Relaxed crystal structures

ReIr3 (P63/mmc), relaxed in r2SCAN:
{"group": "P6_3/mmc", "cell": {"a": 5.49, "c": 4.367}, "sites": [["Ir", "6h", 0.8327, 0.6654, 0.25], ["Re", "2c", "1/3", "2/3", 0.25]]}

Os3Ir (P63/mmc), relaxed in r2SCAN:
{"group": "P6_3/mmc", "cell": {"a": 5.475, "c": 4.327}, "sites": [["Os", "6h", 0.8337, 0.6674, 0.25], ["Ir", "2c", "1/3", "2/3", 0.25]]}

OsIr3 (P63/mmc), relaxed in r2SCAN:
{"group": "P6_3/mmc", "cell": {"a": 5.47, "c": 4.378}, "sites": [["Ir", "6h", 0.8328, 0.6656, 0.25], ["Os", "2c", "1/3", "2/3", 0.25]]}

Ir3Ga (P63/mmc), relaxed in r2SCAN:
{"group": "P6_3/mmc", "cell": {"a": 5.496, "c": 4.354}, "sites": [["Ir", "6h", 0.8324, 0.6648, 0.25], ["Ga", "2c", "1/3", "2/3", 0.25]]}

Ir3Ga (Pm-3m), relaxed in r2SCAN:
{"group": "Pm-3m", "cell": {"a": 3.847}, "sites": [["Ga", "1a", 0, 0, 0], ["Ir", "3c", 0, 0.5, 0.5]]}

NiIr3 (P63/mmc), relaxed in r2SCAN:
{"group": "P6_3/mmc", "cell": {"a": 5.375, "c": 4.33}, "sites": [["Ir", "6h", 0.8307, 0.6614, 0.25], ["Ni", "2c", "1/3", "2/3", 0.25]]}

Rh3Ir (P63/mmc), relaxed in r2SCAN:
{"group": "P6_3/mmc", "cell": {"a": 5.416, "c": 4.37}, "sites": [["Rh", "6h", 0.833, 0.666, 0.25], ["Ir", "2c", "1/3", "2/3", 0.25]]}

Os3Ir (Pmmn), relaxed in r2SCAN:
{"group": "Pmmn", "origin": 2, "cell": {"a": 5.474, "b": 4.327, "c": 4.743}, "sites": [["Ir", "2a", 0.25, 0.25, 0.6648], ["Os", "2b", 0.25, 0.75, 0.331], ["Os", "4f", 0, 0.25, 0.1665]]}

Os3Ir (P63/mmc), relaxed in r2SCAN:
{"group": "P6_3/mmc", "cell": {"a": 2.733, "c": 17.405}, "sites": [["Ir", "2a", 0, 0, 0], ["Os", "2b", 0, 0, 0.25], ["Os", "4f", "1/3", "2/3", 0.1281]]}
